Relaxed structures from a DFT study of N on O's site next to interstitial H in InGaZnO4 (P2/m)

They can include metastable forms and reference structures, such as a clean host or a free molecule. Learned potentials proposed many of the starting structures, and made any amorphous part.

A periodic cell (Ga24HIn24NO95Zn24), relaxed in HSE06:
169
Lattice="-9.4983 3.2922 -8.6329 -2.0037 -9.8765 8.6329 -7.7547 6.5843 8.6329" pbc="T T T"
O -11.462 4.92 -5.476
O -8.597 3.281 -5.332
In -10.502 -0.001 -4.309
In -7.627 1.643 -4.317
In -10.496 3.292 -4.317
O -6.655 -0.002 -3.306
O -12.396 3.296 -3.31
O -9.555 -1.652 -3.185
O -9.549 1.642 -3.19
Zn -12.444 0.009 -1.32
Zn -6.691 -0.003 -1.317
Zn -12.436 3.3 -1.321
Zn -6.689 3.287 -1.328
Ga -9.548 -1.646 -1.241
Ga -9.547 1.641 -1.245
Ga -3.809 1.648 -1.238
Ga -9.539 4.923 -1.235
Zn -12.503 6.584 -1.243
Ga -15.319 8.23 -1.244
O -10.462 -3.296 -1.032
O -10.461 -0.001 -1.045
O -4.712 -0.003 -1.048
O -10.453 3.281 -1.043
O -7.705 -1.651 -0.933
O -7.706 1.643 -0.926
O -13.466 1.656 -0.933
O -13.488 4.925 -0.923
O -9.535 -4.949 0.919
O -9.536 -1.638 0.917
O -3.793 -1.644 0.933
O -3.804 1.648 0.915
O -9.54 1.653 0.93
O -15.305 4.934 0.945
O -9.551 4.962 0.94
O -15.3 8.224 0.94
O -6.791 -3.294 1.044
O -12.541 0.009 1.024
O -6.789 -0.001 1.044
O -1.043 -0.006 1.029
O -12.542 3.297 1.046
O -12.546 -3.29 1.057
O -6.795 3.295 1.055
O -12.555 6.582 1.062
Ga -7.696 -4.942 1.245
Ga -13.46 -1.635 1.21
Ga -7.698 -1.647 1.245
Ga -7.7 1.647 1.244
Ga -13.453 1.65 1.242
Zn -10.565 -6.588 1.319
Zn -10.55 -3.293 1.279
Zn -4.811 -3.293 1.327
Ga -1.952 -1.649 1.251
Zn -10.56 0.006 1.314
Zn -4.812 0.001 1.33
Zn -10.559 3.3 1.322
Ga -13.466 4.931 1.262
Zn -16.32 6.581 1.333
O -7.699 -4.939 3.191
O -13.465 -1.625 3.155
O -7.7 -1.645 3.189
O -1.95 -1.645 3.195
O -13.451 1.646 3.188
O -7.699 1.647 3.189
O -13.455 4.937 3.202
O -7.706 4.942 3.196
O -13.451 8.229 3.201
O -10.575 -3.292 3.266
O -4.856 -3.287 3.316
O -10.6 0.012 3.296
O -4.85 0.007 3.317
O -16.356 3.286 3.319
O -10.603 3.301 3.311
O -4.853 3.293 3.313
O -16.358 6.577 3.32
O -10.612 6.585 3.342
In -12.501 -3.291 4.15
In -6.753 -6.583 4.321
In -9.631 -4.942 4.31
In -3.88 -4.934 4.316
In -6.757 -3.29 4.32
In -15.376 -1.65 4.327
In -9.631 -1.641 4.308
In -3.878 -1.642 4.321
In -12.498 0.002 4.311
In -6.753 0.002 4.314
In -15.377 1.641 4.32
In -9.627 1.649 4.307
In -3.875 1.652 4.328
In -12.503 3.29 4.316
In -6.754 3.293 4.311
In -15.383 4.933 4.324
In -9.629 4.936 4.332
In -12.51 6.583 4.339
O -8.654 -6.587 5.318
O -2.901 -6.58 5.325
O -14.377 -3.291 5.3
O -8.661 -3.291 5.317
O -2.905 -3.29 5.326
O -14.397 -0.003 5.321
O -8.653 0.004 5.315
O -14.402 3.287 5.323
O -8.651 3.289 5.322
O -11.55 -4.944 5.394
O -5.805 -4.935 5.443
O -11.549 -1.637 5.393
O -5.808 -1.642 5.442
O -17.307 1.644 5.448
O -5.81 1.648 5.443
O -11.551 1.652 5.439
O -11.559 4.933 5.448
O -5.805 -8.227 5.451
H -12.651 -3.289 6.434
Zn -2.943 -6.581 7.304
Zn -8.708 -3.29 7.307
Zn -14.436 -0.008 7.31
Zn -8.696 0.007 7.301
Zn -14.444 3.286 7.311
Zn -8.699 3.29 7.311
Zn -8.7 6.58 7.317
Ga -5.815 -4.933 7.389
N -12.494 -3.29 7.432
Ga -11.543 -1.627 7.397
Ga -5.81 -1.644 7.388
Ga -17.301 1.639 7.391
Ga -5.823 1.642 7.387
Ga -11.552 1.654 7.384
Ga -11.558 4.937 7.393
O -6.719 -6.582 7.585
O -6.723 -3.286 7.582
O -18.223 -0.002 7.592
O -12.454 0.014 7.592
O -6.725 -0.001 7.594
O -12.465 3.292 7.597
O -6.723 3.29 7.596
O -3.964 -8.225 7.708
O -9.703 -4.952 7.711
O -3.967 -4.938 7.706
O -15.488 -1.632 7.708
O -9.705 -1.629 7.712
O -15.458 1.639 7.701
O -9.714 1.647 7.71
O -9.718 4.933 7.702
O -5.808 -4.934 9.547
O -11.556 -1.668 9.577
O -5.798 -1.647 9.564
O -11.547 1.645 9.577
O -8.798 -3.29 9.679
O -14.542 -0.006 9.681
O -8.802 0 9.696
O -8.799 3.291 9.683
Ga -3.961 -8.236 9.846
Ga -9.708 -4.935 9.882
Ga -15.466 -1.641 9.894
Ga -9.709 -1.647 9.885
Ga -9.707 1.646 9.886
Zn -6.82 -6.58 9.959
Zn -12.583 -3.292 10.012
Zn -6.82 -3.29 9.961
Zn -12.562 -0.005 9.96
Zn -6.822 -0.005 9.962
O -9.709 -1.649 11.833
O -9.706 1.648 11.834
O -6.857 -3.296 11.951
O -12.608 -0.002 11.951
In -8.757 -0.002 12.95
In -8.757 -3.293 12.955
In -11.633 -1.643 12.963
O -10.656 -3.291 13.963
O -7.813 -4.942 14.077

A periodic cell (Ga24HIn24NO95Zn24), relaxed in DD-r2SCAN (24.7% exact exchange):
169
Lattice="-9.4467 3.2725 -8.5453 -1.9887 -9.8174 8.5453 -7.7065 6.545 8.5453" pbc="T T T"
O -11.397 4.891 -5.421
O -8.55 3.263 -5.282
In -10.442 -0.001 -4.267
In -7.584 1.634 -4.274
In -10.436 3.272 -4.273
O -6.616 -0.002 -3.271
O -12.325 3.276 -3.273
O -9.501 -1.642 -3.152
O -9.495 1.632 -3.156
Zn -12.369 0.008 -1.301
Zn -6.649 -0.003 -1.298
Zn -12.361 3.28 -1.299
Zn -6.647 3.266 -1.307
Ga -9.495 -1.636 -1.225
Ga -9.493 1.63 -1.228
Ga -3.787 1.638 -1.224
Ga -9.483 4.892 -1.22
Zn -12.439 6.545 -1.231
Ga -15.234 8.182 -1.225
O -10.402 -3.276 -1.021
O -10.4 -0.001 -1.032
O -4.684 -0.002 -1.035
O -10.391 3.261 -1.03
O -7.662 -1.641 -0.925
O -13.388 1.645 -0.925
O -7.662 1.633 -0.919
O -13.412 4.894 -0.916
O -9.478 -4.919 0.91
O -9.479 -1.629 0.909
O -3.769 -1.633 0.923
O -9.482 1.641 0.921
O -3.778 1.638 0.907
O -15.215 4.905 0.933
O -9.49 4.93 0.933
O -15.212 8.176 0.929
O -12.472 -3.27 1.045
O -6.75 -3.274 1.028
O -12.467 0.008 1.011
O -6.748 -0.001 1.028
O -1.036 -0.005 1.016
O -12.468 3.277 1.03
O -6.753 3.274 1.039
O -12.487 6.543 1.049
Ga -7.648 -4.912 1.225
Ga -13.378 -1.626 1.194
Ga -7.65 -1.637 1.225
Ga -1.938 -1.638 1.231
Ga -13.372 1.64 1.223
Ga -7.651 1.637 1.224
Ga -13.387 4.901 1.241
Zn -10.506 -6.546 1.297
Zn -10.49 -3.274 1.259
Zn -4.783 -3.272 1.304
Zn -10.5 0.005 1.292
Zn -4.784 0.001 1.307
Zn -10.498 3.279 1.298
Zn -16.226 6.542 1.309
O -13.385 -1.615 3.122
O -7.651 -4.909 3.154
O -10.511 -3.272 3.231
O -7.652 -1.635 3.153
O -1.937 -1.635 3.159
O -13.371 1.636 3.152
O -7.651 1.637 3.153
O -13.376 4.906 3.165
O -7.656 4.912 3.159
O -13.372 8.181 3.164
O -4.825 -3.267 3.277
O -10.537 0.011 3.259
O -4.82 0.007 3.279
O -16.258 3.267 3.28
O -10.54 3.279 3.272
O -4.821 3.274 3.276
O -16.261 6.538 3.281
O -10.549 6.545 3.297
In -12.425 -3.271 4.112
In -6.711 -6.543 4.276
In -9.571 -4.912 4.265
In -3.854 -4.905 4.27
In -6.715 -3.27 4.275
In -15.285 -1.639 4.282
In -9.571 -1.632 4.264
In -3.853 -1.632 4.277
In -12.423 0.003 4.267
In -6.711 0.002 4.269
In -15.286 1.632 4.276
In -9.569 1.639 4.263
In -3.85 1.641 4.284
In -12.428 3.271 4.271
In -6.712 3.273 4.267
In -15.291 4.904 4.279
In -9.571 4.908 4.282
In -12.435 6.544 4.29
O -8.601 -6.547 5.267
O -2.882 -6.542 5.271
O -11.481 -4.913 5.343
O -14.29 -3.271 5.251
O -8.606 -3.271 5.267
O -2.885 -3.271 5.273
O -11.48 -1.629 5.342
O -14.311 -0.003 5.271
O -8.6 0.005 5.264
O -14.316 3.267 5.272
O -8.599 3.27 5.27
O -5.769 -8.179 5.395
O -5.769 -4.906 5.389
O -5.771 -1.632 5.389
O -17.204 1.635 5.394
O -11.481 1.642 5.386
O -5.774 1.639 5.39
O -11.489 4.905 5.393
H -12.59 -3.27 6.387
Zn -2.921 -6.542 7.235
Zn -8.651 -3.27 7.241
Zn -14.346 -0.007 7.245
Zn -8.64 0.008 7.235
Zn -14.355 3.267 7.244
Zn -8.644 3.272 7.243
Zn -8.645 6.542 7.247
Ga -5.778 -4.904 7.318
Ga -11.472 -1.617 7.325
Ga -5.773 -1.634 7.318
Ga -17.199 1.63 7.321
Ga -11.483 1.645 7.315
Ga -5.789 1.632 7.319
Ga -11.489 4.908 7.322
N -12.419 -3.271 7.377
O -6.675 -6.542 7.51
O -6.679 -3.267 7.508
O -18.116 0 7.516
O -12.378 0.014 7.517
O -6.682 -0.002 7.52
O -12.389 3.273 7.521
O -6.681 3.271 7.521
O -3.939 -8.175 7.627
O -9.643 -4.923 7.631
O -3.94 -4.909 7.625
O -15.398 -1.62 7.628
O -9.645 -1.619 7.632
O -15.366 1.63 7.621
O -9.655 1.638 7.629
O -9.659 4.905 7.622
O -5.767 -4.905 9.452
O -11.48 -1.655 9.482
O -5.757 -1.637 9.466
O -11.474 1.637 9.478
O -8.741 -3.271 9.575
O -14.454 -0.006 9.577
O -8.746 0.001 9.591
O -8.744 3.273 9.58
Ga -3.932 -8.187 9.742
Zn -6.776 -6.541 9.849
Ga -9.644 -4.906 9.775
Ga -15.372 -1.63 9.786
Ga -9.646 -1.637 9.777
Zn -12.486 -0.004 9.848
Ga -9.644 1.637 9.778
Zn -12.51 -3.273 9.888
Zn -6.776 -3.27 9.851
Zn -6.78 -0.005 9.852
O -9.645 -1.639 11.708
O -9.643 1.639 11.708
O -6.811 -3.276 11.825
O -12.53 -0.001 11.823
In -8.7 -3.274 12.822
In -11.56 -1.634 12.825
In -8.7 -0.002 12.816
O -10.59 -3.271 13.821
O -7.762 -4.912 13.937

A periodic cell (Ga24HIn24NO95Zn24), relaxed in r2SCAN:
169
Lattice="-9.5138 3.2959 -8.5977 -2.0024 -9.8877 8.5977 -7.7605 6.5918 8.5977" pbc="T T T"
O -11.479 4.924 -5.459
O -8.609 3.285 -5.322
In -10.516 -0.001 -4.293
In -7.638 1.646 -4.301
In -10.51 3.295 -4.3
O -6.665 -0.002 -3.283
O -12.412 3.3 -3.286
O -9.567 -1.654 -3.168
O -9.562 1.644 -3.172
Zn -12.458 0.01 -1.305
Zn -6.698 -0.003 -1.302
Zn -12.449 3.305 -1.305
Zn -6.696 3.291 -1.312
Ga -9.563 -1.647 -1.229
Ga -9.562 1.643 -1.231
Ga -3.816 1.651 -1.226
Ga -9.553 4.93 -1.223
Zn -12.519 6.591 -1.238
Ga -15.34 8.239 -1.229
O -10.48 -3.299 -1.021
O -10.479 0 -1.034
O -4.723 -0.002 -1.035
O -10.47 3.287 -1.031
O -7.713 -1.653 -0.928
O -7.714 1.646 -0.922
O -13.48 1.658 -0.928
O -13.502 4.932 -0.919
O -9.547 -4.955 0.913
O -9.549 -1.639 0.912
O -3.799 -1.646 0.927
O -9.552 1.655 0.923
O -3.809 1.65 0.909
O -15.324 4.94 0.937
O -9.563 4.97 0.934
O -15.32 8.233 0.932
O -12.556 -3.294 1.047
O -6.792 -3.298 1.029
O -12.55 0.009 1.01
O -6.791 -0.001 1.029
O -1.038 -0.005 1.015
O -12.55 3.301 1.031
O -6.797 3.298 1.041
O -12.563 6.59 1.052
Ga -7.7 -4.948 1.229
Ga -1.951 -1.65 1.234
Ga -13.472 -1.637 1.196
Ga -7.703 -1.649 1.228
Ga -7.705 1.649 1.228
Ga -13.465 1.653 1.226
Ga -13.478 4.937 1.245
Zn -10.578 -6.595 1.301
Zn -10.563 -3.297 1.262
Zn -4.817 -3.297 1.31
Zn -10.573 0.006 1.297
Zn -4.818 0.001 1.312
Zn -10.571 3.305 1.304
Zn -16.34 6.588 1.315
O -13.481 -1.624 3.137
O -7.706 -4.945 3.17
O -10.583 -3.296 3.242
O -7.707 -1.646 3.169
O -1.951 -1.647 3.175
O -13.465 1.648 3.168
O -7.706 1.648 3.169
O -13.47 4.942 3.182
O -7.713 4.948 3.176
O -13.466 8.239 3.181
O -4.859 -3.29 3.291
O -10.61 0.012 3.271
O -4.854 0.006 3.291
O -16.373 3.29 3.293
O -10.614 3.305 3.286
O -4.857 3.297 3.287
O -16.376 6.585 3.294
O -10.623 6.592 3.319
In -12.513 -3.295 4.132
In -6.759 -6.59 4.302
In -9.639 -4.947 4.291
In -3.882 -4.94 4.296
In -6.763 -3.293 4.301
In -15.394 -1.651 4.307
In -9.64 -1.643 4.289
In -3.88 -1.643 4.303
In -12.51 0.003 4.293
In -6.759 0.002 4.296
In -15.394 1.643 4.302
In -9.637 1.651 4.289
In -3.878 1.653 4.309
In -12.516 3.294 4.298
In -6.759 3.296 4.293
In -15.399 4.939 4.306
In -9.638 4.942 4.314
In -12.524 6.591 4.32
O -8.662 -6.594 5.306
O -2.902 -6.587 5.311
O -14.394 -3.295 5.286
O -8.668 -3.295 5.306
O -2.906 -3.294 5.313
O -14.412 -0.003 5.309
O -8.661 0.005 5.303
O -14.417 3.29 5.311
O -8.659 3.292 5.31
O -5.81 -8.236 5.433
O -11.561 -4.95 5.377
O -5.809 -4.941 5.426
O -11.56 -1.639 5.376
O -5.812 -1.644 5.425
O -17.325 1.646 5.43
O -11.562 1.654 5.423
O -5.814 1.65 5.426
O -11.57 4.938 5.432
H -12.664 -3.292 6.41
Zn -2.941 -6.588 7.284
Zn -8.714 -3.293 7.288
Zn -14.448 -0.008 7.291
Zn -8.702 0.007 7.282
Zn -14.456 3.29 7.291
Zn -8.705 3.294 7.292
Zn -8.705 6.588 7.297
Ga -5.821 -4.939 7.366
N -12.511 -3.294 7.41
Ga -11.556 -1.631 7.375
Ga -5.816 -1.645 7.367
Ga -17.321 1.641 7.369
Ga -5.829 1.644 7.368
Ga -11.565 1.655 7.364
Ga -11.572 4.943 7.373
O -6.729 -6.589 7.562
O -6.733 -3.29 7.56
O -18.246 -0.001 7.569
O -12.47 0.013 7.569
O -6.734 -0.001 7.572
O -12.482 3.295 7.574
O -6.732 3.294 7.573
O -3.964 -8.233 7.676
O -9.71 -4.957 7.68
O -3.966 -4.943 7.674
O -15.501 -1.635 7.678
O -9.711 -1.631 7.682
O -15.471 1.641 7.671
O -9.72 1.649 7.68
O -9.724 4.939 7.672
O -5.811 -4.939 9.506
O -11.567 -1.672 9.535
O -5.801 -1.649 9.521
O -11.558 1.647 9.534
O -8.798 -3.294 9.629
O -14.549 -0.006 9.63
O -8.802 0 9.646
O -8.8 3.295 9.633
Ga -3.959 -8.245 9.797
Ga -9.713 -4.94 9.831
Ga -15.477 -1.643 9.842
Ga -9.714 -1.649 9.834
Ga -9.711 1.648 9.834
Zn -6.824 -6.588 9.905
Zn -6.824 -3.293 9.908
Zn -12.572 -0.006 9.907
Zn -6.827 -0.005 9.909
Zn -12.597 -3.296 9.96
O -9.715 -1.651 11.777
O -9.712 1.65 11.777
O -6.86 -3.299 11.89
O -12.617 -0.002 11.89
In -8.762 -3.297 12.901
In -11.64 -1.645 12.909
In -8.761 -0.002 12.895
O -10.663 -3.295 13.916
O -7.815 -4.948 14.025

A periodic cell (Ga48HIn48NO191Zn48), relaxed in r2SCAN:
337
Lattice="17.2743 0 0 -1.7533 0 -17.1954 -7.7605 13.1835 8.5977" pbc="T T T"
O 2.972 0.008 -16.184
O 8.729 0.003 -16.168
O 14.486 0.001 -16.163
Ga 13.573 1.649 -15.964
Ga 2.057 1.653 -15.967
Ga 7.818 1.653 -15.97
Zn -0.814 0.002 -15.885
Zn 4.949 0.008 -15.899
Zn 10.705 0.002 -15.889
O 2.057 1.648 -14.026
O 13.571 1.646 -14.021
O 7.816 1.652 -14.029
O 4.912 0.013 -13.924
O 10.663 0 -13.907
O -0.851 3.292 -13.905
O 4.907 3.302 -13.912
O 10.665 3.295 -13.907
In 3.011 0.003 -12.901
In 8.762 0.002 -12.899
In 0.128 1.644 -12.895
In 11.641 1.647 -12.896
In 5.885 1.652 -12.905
In -2.753 3.292 -12.893
In 3.005 3.297 -12.899
In 8.763 3.297 -12.9
In 0.125 4.941 -12.895
In 5.883 4.945 -12.897
In 11.642 4.942 -12.897
In -2.754 6.59 -12.895
In 8.762 6.59 -12.893
O 6.861 0.006 -11.892
O 1.104 3.292 -11.886
O 6.861 3.298 -11.888
O 12.618 3.293 -11.885
O -4.656 6.589 -11.881
O 1.101 6.59 -11.886
O 6.858 6.591 -11.884
O -1.802 1.643 -11.768
O 9.711 1.649 -11.77
O 3.96 1.655 -11.773
O -1.803 4.941 -11.769
O 3.953 4.944 -11.769
O 9.712 4.942 -11.771
O -1.806 8.241 -11.769
O 3.949 8.239 -11.767
O 9.711 8.235 -11.762
Zn 6.825 0.01 -9.911
Zn 12.569 0 -9.905
Zn 1.064 3.29 -9.905
Zn 6.821 3.299 -9.907
Zn 12.579 3.292 -9.905
Zn -4.694 6.584 -9.901
Zn 1.064 6.589 -9.905
Zn 6.818 6.591 -9.903
Zn -4.694 9.888 -9.91
Zn 1.064 9.888 -9.906
Zn 6.814 9.888 -9.896
Ga -1.805 1.643 -9.826
Ga 9.708 1.649 -9.828
Ga 3.958 1.656 -9.831
Ga -1.803 4.938 -9.827
Ga 3.952 4.945 -9.827
Ga 9.708 4.942 -9.829
Ga -1.801 8.235 -9.829
Ga 3.95 8.24 -9.825
Ga 9.702 8.238 -9.823
O 3.051 0.014 -9.627
O 8.795 0.003 -9.626
O 14.543 0.002 -9.625
O -2.719 3.291 -9.63
O 3.041 3.298 -9.625
O 8.794 3.296 -9.627
O -2.717 6.587 -9.633
O 3.039 6.591 -9.626
O 8.793 6.586 -9.63
O -2.718 9.888 -9.622
O 3.038 9.888 -9.627
O 8.791 9.888 -9.637
O 0.045 1.641 -9.521
O 11.555 1.648 -9.521
O 5.804 1.653 -9.518
O 0.046 4.939 -9.524
O 5.8 4.943 -9.52
O 11.555 4.938 -9.525
O -5.716 8.242 -9.521
O 0.048 8.239 -9.528
O 5.798 8.238 -9.519
O -5.716 11.535 -9.521
O 0.048 11.537 -9.528
O 5.798 11.539 -9.519
O -1.792 1.643 -7.675
O 3.966 1.646 -7.666
O 9.718 1.649 -7.671
O -1.791 4.936 -7.681
O 3.964 4.944 -7.671
O 9.722 4.945 -7.672
O -1.788 8.23 -7.688
O 3.961 8.241 -7.673
O 9.712 8.24 -7.69
O -7.563 11.536 -7.69
O -1.788 11.546 -7.688
O 3.961 11.536 -7.673
O 6.721 0.002 -7.554
O 12.478 0 -7.566
O 0.97 3.292 -7.57
O 6.726 3.298 -7.562
O 12.484 3.293 -7.569
O -4.788 6.585 -7.586
O 0.969 6.59 -7.571
O 6.725 6.592 -7.565
O -4.794 9.888 -7.553
O 0.966 9.888 -7.571
O 6.723 9.888 -7.569
Ga 0.057 1.644 -7.37
Ga 11.567 1.648 -7.368
Ga 5.813 1.651 -7.363
Ga 0.057 4.94 -7.373
Ga 5.812 4.944 -7.366
Ga 11.57 4.94 -7.37
Ga -5.709 8.231 -7.401
Ga 0.058 8.238 -7.371
Ga 5.81 8.239 -7.368
Ga -5.709 11.546 -7.401
Ga 0.058 11.539 -7.371
Ga 5.81 11.537 -7.368
Zn 8.698 0.002 -7.289
Zn 14.452 0.003 -7.288
Zn -2.813 3.291 -7.294
Zn 2.946 3.294 -7.291
Zn 8.701 3.298 -7.288
Zn -2.811 6.585 -7.301
Zn 2.944 6.591 -7.291
Zn 8.7 6.59 -7.287
Zn -2.802 9.888 -7.336
Zn 2.942 9.888 -7.289
Zn 8.698 9.888 -7.288
O -5.72 8.218 -5.461
O -5.72 11.558 -5.461
O 0.052 1.646 -5.428
O 11.567 1.65 -5.425
O 5.811 1.652 -5.42
O 0.055 4.941 -5.431
O 5.811 4.947 -5.424
O 11.57 4.945 -5.428
O 0.053 8.239 -5.43
O 5.807 8.241 -5.426
O -2.822 9.888 -5.356
O 0.053 11.537 -5.43
O 5.807 11.536 -5.426
O 8.661 0.002 -5.307
O 14.416 0.001 -5.307
O 2.904 3.298 -5.31
O 8.663 3.301 -5.307
O 14.42 3.291 -5.314
O -2.848 6.579 -5.327
O 2.903 6.593 -5.31
O 8.664 6.598 -5.306
O 2.899 9.888 -5.308
O 8.659 9.888 -5.31
O -8.611 13.178 -5.306
In -4.752 9.888 -4.466
In 1.001 0.003 -4.295
In 6.76 0.003 -4.297
In 12.515 0.002 -4.298
In 15.397 1.647 -4.299
In 3.881 1.651 -4.299
In 9.639 1.652 -4.298
In 1.002 3.296 -4.302
In 6.761 3.3 -4.295
In 12.519 3.296 -4.301
In -1.875 4.94 -4.307
In 3.88 4.946 -4.299
In 9.642 4.949 -4.297
In -4.749 6.589 -4.303
In 1.001 6.591 -4.302
In 6.759 6.595 -4.299
In -1.879 8.235 -4.308
In 3.877 8.241 -4.298
In 9.641 8.244 -4.289
In 0.996 9.888 -4.297
In 6.756 9.888 -4.302
In -7.634 11.532 -4.289
In -1.879 11.541 -4.308
In 3.877 11.535 -4.298
In 6.759 13.182 -4.299
O 4.858 0.004 -3.283
O 10.615 0.003 -3.288
O 16.372 0.002 -3.286
O -0.899 3.295 -3.291
O 4.858 3.299 -3.287
O 10.618 3.3 -3.288
O -0.899 6.587 -3.294
O 4.856 6.594 -3.288
O 10.622 6.596 -3.287
O -6.634 9.888 -3.311
O -0.909 9.888 -3.291
O 4.855 9.888 -3.288
O -6.652 13.181 -3.287
O 4.856 13.182 -3.288
O 13.467 1.649 -3.171
O 1.951 1.651 -3.173
O 7.711 1.652 -3.171
O 1.95 4.944 -3.172
O 13.474 4.938 -3.176
O 7.712 4.95 -3.17
O -3.799 8.232 -3.222
O 1.947 8.24 -3.171
O 7.703 8.243 -3.17
O -3.799 11.544 -3.222
O 1.947 11.536 -3.171
O 7.703 11.533 -3.17
H -4.905 9.888 -2.187
Zn 4.819 0.009 -1.304
Zn 10.578 0.004 -1.308
Zn 16.332 0.002 -1.305
Zn -0.94 3.294 -1.309
Zn 4.818 3.301 -1.307
Zn 10.578 3.303 -1.307
Zn -0.936 6.583 -1.313
Zn 4.809 6.593 -1.307
Zn 10.585 6.601 -1.305
Zn -0.955 9.888 -1.309
Zn 4.808 9.888 -1.306
Zn -6.689 13.176 -1.305
Ga 13.466 1.648 -1.229
Ga 1.947 1.651 -1.231
Ga 7.711 1.655 -1.23
Ga 1.947 4.944 -1.23
Ga 7.709 4.949 -1.228
Ga 13.472 4.936 -1.234
Ga -3.795 8.223 -1.223
Ga 1.942 8.241 -1.229
Ga 7.688 8.237 -1.228
N -4.75 9.888 -1.186
Zn 10.512 9.888 -1.236
Ga 1.942 11.535 -1.229
Ga 7.688 11.539 -1.228
Ga -3.795 11.553 -1.223
O 1.033 0.006 -1.032
O 6.797 0.006 -1.035
O 12.553 0.002 -1.029
O 1.034 3.297 -1.029
O 6.794 3.302 -1.032
O 12.554 3.295 -1.027
O 1.035 6.59 -1.028
O 6.783 6.591 -1.027
O 12.565 6.579 -1.029
O 1.026 9.888 -1.03
O 6.783 9.888 -1.023
O 15.314 1.65 -0.922
O 3.795 1.655 -0.928
O 9.56 1.653 -0.927
O -1.956 4.94 -0.921
O 3.794 4.945 -0.923
O 9.559 4.952 -0.924
O -1.949 8.222 -0.916
O 3.791 8.24 -0.923
O 9.53 8.227 -0.918
O 3.791 11.536 -0.923
O 9.53 11.549 -0.918
O -1.949 11.554 -0.916
O 1.961 1.648 0.926
O 13.478 1.649 0.926
O 7.723 1.657 0.917
O 1.958 4.944 0.926
O 7.721 4.949 0.922
O 13.48 4.946 0.932
O 1.955 8.24 0.925
O 7.709 8.24 0.937
O -3.806 8.264 0.936
O -3.806 11.512 0.936
O 1.955 11.536 0.925
O 7.709 11.536 0.937
O -1.034 3.295 1.035
O 4.723 3.299 1.029
O 10.484 3.301 1.028
O -1.039 6.591 1.044
O 4.717 6.593 1.032
O 10.484 6.599 1.033
O -1.041 9.888 1.032
O 4.715 9.888 1.032
O -6.79 13.178 1.033
O 10.467 9.888 1.053
Ga -1.947 4.942 1.235
Ga 3.806 4.945 1.23
Ga 9.571 4.949 1.227
Ga -1.952 8.24 1.234
Ga 3.803 8.24 1.231
Ga 9.554 8.234 1.246
Ga -1.952 11.536 1.234
Ga 3.803 11.536 1.231
Ga 9.554 11.542 1.246
Zn 0.941 3.295 1.309
Zn 6.7 3.301 1.303
Zn 12.46 3.298 1.307
Zn 0.937 6.591 1.308
Zn 6.692 6.59 1.31
Zn 12.463 6.598 1.308
Zn 0.935 9.888 1.305
Zn 6.69 9.888 1.313
Zn -4.812 13.179 1.308
Zn -4.836 9.888 1.361
O -1.949 4.941 3.178
O 3.806 4.943 3.172
O 9.566 4.947 3.17
O -1.954 8.24 3.177
O 3.805 8.24 3.173
O 9.563 8.239 3.184
O -1.954 11.537 3.177
O 3.805 11.537 3.173
O 9.563 11.537 3.184
O 0.901 6.591 3.291
O 6.656 6.592 3.29
O 12.418 6.594 3.291
O -4.866 9.888 3.319
O 0.9 9.888 3.288
O 6.655 9.888 3.294
O -4.856 13.182 3.291
In 4.755 6.591 4.3
In -3.88 8.236 4.31
In 1.877 8.239 4.299
In 7.631 8.239 4.304
In -1.001 9.888 4.297
In 4.754 9.888 4.3
In 10.507 9.888 4.322
In -3.88 11.54 4.31
In 1.877 11.537 4.299
In 7.631 11.537 4.304
O -2.9 9.888 5.313
O 2.853 9.888 5.308
O 8.604 9.888 5.317
O -5.81 11.541 5.433
O -0.053 11.535 5.426
O 5.703 11.537 5.428
Ga -5.819 11.538 7.372
Ga -0.048 11.542 7.366
Ga 5.703 11.537 7.37
